Relaxed structures: P4/nmm CaHBr(001) on Amm2 KNbO3(010)

3 cells of CaHBr(001) on 2 of KNbO3(010), with [100] along [100]; the film is strained by +3.2% and −1.0% in the plane and −1.9% along its normal. The learned potential PET-MAD placed the film on the substrate, for up to three pairs of terminations. DFT then relaxed up to 6 Å on each side of the interface, with the rest of the substrate held and the rest of the film rigid, and the same atoms of each slab alone.

The interface (18 Br, 18 Ca, 18 H, 14 K, 14 Nb and 42 O atoms), relaxed in r2SCAN+rVV10:
124
Lattice="3.9654 0 0 0 11.4028 0 0 0 56" pbc="T T F"
O 1.984 1.568 7.077
O 1.984 7.27 7.077
K 0.002 0.03 8.043
K 0.002 5.731 8.043
O 0 3.104 8.333
O 0 8.806 8.333
Nb 1.982 2.7 8.431
Nb 1.982 8.402 8.431
O 1.983 4.515 9.662
O 1.983 10.216 9.662
O 1.982 1.567 9.865
O 1.982 7.269 9.865
O 3.964 0.091 11.203
K 0.003 2.858 11.227
Nb 1.997 5.601 11.179
O 3.964 5.793 11.203
K 0.003 8.559 11.227
Nb 1.997 11.302 11.179
O 1.983 1.504 12.62
O 1.983 4.355 12.595
O 1.983 7.205 12.62
O 1.983 10.056 12.595
Nb 1.983 2.756 14.028
O 0 2.938 14.028
K 0 5.684 14.028
Nb 1.983 8.457 14.028
O 0 8.639 14.028
K 0 11.385 14.028
O 1.983 1.504 15.436
O 1.983 7.205 15.436
O 1.983 4.355 15.462
O 1.983 10.056 15.462
O 0 0.087 16.87
K 0 2.833 16.87
Nb 1.983 5.606 16.87
O 0 5.788 16.87
K 0 8.534 16.87
Nb 1.983 11.308 16.87
O 1.983 1.504 18.303
O 1.983 4.355 18.278
O 1.983 7.205 18.303
O 1.983 10.056 18.278
Nb 1.983 2.756 19.711
O 0 2.938 19.711
K 0 5.684 19.711
Nb 1.983 8.457 19.711
O 0 8.639 19.711
K 0 11.385 19.711
O 1.973 1.44 21.119
O 1.983 7.209 21.12
O 1.975 10.029 21.143
O 1.982 4.272 21.161
O 3.954 0.036 22.516
K 0.005 2.867 22.525
O 3.963 5.724 22.509
K 0.01 8.474 22.493
Nb 2.073 11.351 22.464
Nb 1.982 5.609 22.633
O 1.963 1.367 23.96
O 1.978 4.347 24.031
O 1.966 10.087 23.976
O 1.976 6.994 24.062
O 3.956 8.475 25.149
Nb 1.98 8.665 25.23
Nb 1.973 2.637 25.302
O 3.956 2.963 25.255
K 3.961 5.686 25.461
K 3.965 11.357 25.638
O 1.976 1.73 26.826
O 1.974 9.34 26.873
Br 3.962 3.834 28.333
Br 3.961 7.267 28.32
Br 3.96 11.255 28.584
Ca 1.978 9.299 29.442
Ca 1.979 1.795 29.471
Ca 1.979 5.554 29.85
H 3.962 1.823 30.829
H 3.962 9.279 30.821
H 1.978 11.253 30.843
H 1.98 3.613 30.902
H 1.979 7.492 30.897
H 3.962 5.554 30.996
Ca 3.962 11.249 32.019
Ca 3.962 3.606 32.229
Ca 3.962 7.502 32.224
Br 1.98 1.752 33.438
Br 1.98 5.553 33.438
Br 1.98 9.354 33.438
Br 3.962 3.652 36.049
Br 3.962 7.453 36.049
Br 3.962 11.254 36.049
Ca 1.98 1.752 37.334
Ca 1.98 5.553 37.334
Ca 1.98 9.354 37.334
H 3.963 1.752 38.608
H 1.98 3.653 38.612
H 3.963 5.553 38.608
H 1.98 7.454 38.612
H 3.963 9.354 38.608
H 1.98 11.255 38.612
Ca 3.963 3.653 39.887
Ca 3.963 7.454 39.887
Ca 3.963 11.255 39.887
Br 1.98 1.752 41.172
Br 1.98 5.553 41.172
Br 1.98 9.354 41.172
Br 3.962 3.652 43.782
Br 3.962 7.453 43.782
Br 3.962 11.254 43.782
Ca 1.973 1.755 45.053
Ca 1.973 5.556 45.053
Ca 1.973 9.357 45.053
H 3.963 1.755 46.334
H 1.974 3.655 46.337
H 3.963 5.556 46.334
H 1.974 7.456 46.337
H 3.963 9.357 46.334
H 1.974 11.257 46.337
Ca 3.963 3.656 47.608
Ca 3.963 7.457 47.608
Ca 3.963 11.258 47.608
Br 1.98 1.757 48.943
Br 1.98 5.558 48.943
Br 1.98 9.359 48.943

The strained slab of P4/nmm CaHBr(001) alone (18 Br, 18 Ca and 18 H atoms), relaxed in r2SCAN+rVV10:
54
Lattice="3.9654 0 0 0 11.4028 0 0 0 34.56" pbc="T T F"
Br 0.002 3.653 6.946
Br 0.002 7.454 6.946
Br 0.002 11.255 6.946
Ca 1.986 1.753 8.278
Ca 1.986 5.553 8.278
Ca 1.986 9.354 8.278
H 0.002 1.753 9.552
H 1.986 3.651 9.554
H 0.002 5.554 9.552
H 1.986 7.452 9.554
H 0.002 9.354 9.552
H 1.986 11.253 9.554
Ca 0.003 3.652 10.835
Ca 0.003 7.453 10.835
Ca 0.003 11.254 10.835
Br 1.986 1.748 12.109
Br 1.986 5.549 12.109
Br 1.986 9.35 12.109
Br 0.004 3.649 14.72
Br 0.004 7.45 14.72
Br 0.004 11.251 14.72
Ca 1.986 1.749 16.005
Ca 1.986 5.55 16.005
Ca 1.986 9.351 16.005
H 0.004 1.749 17.279
H 1.986 3.65 17.283
H 0.004 5.55 17.279
H 1.986 7.451 17.283
H 0.004 9.351 17.279
H 1.986 11.252 17.283
Ca 0.004 3.649 18.558
Ca 0.004 7.45 18.558
Ca 0.004 11.251 18.558
Br 1.986 1.748 19.843
Br 1.986 5.549 19.843
Br 1.986 9.35 19.843
Br 0.004 3.649 22.453
Br 0.004 7.45 22.453
Br 0.004 11.251 22.453
Ca 1.979 1.751 23.724
Ca 1.979 5.552 23.724
Ca 1.979 9.353 23.724
H 0.004 1.752 25.005
H 1.981 3.651 25.008
H 0.004 5.553 25.005
H 1.981 7.452 25.008
H 0.004 9.354 25.005
H 1.981 11.253 25.008
Ca 0.004 3.652 26.279
Ca 0.004 7.454 26.279
Ca 0.004 11.254 26.279
Br 1.987 1.754 27.614
Br 1.987 5.555 27.614
Br 1.987 9.356 27.614
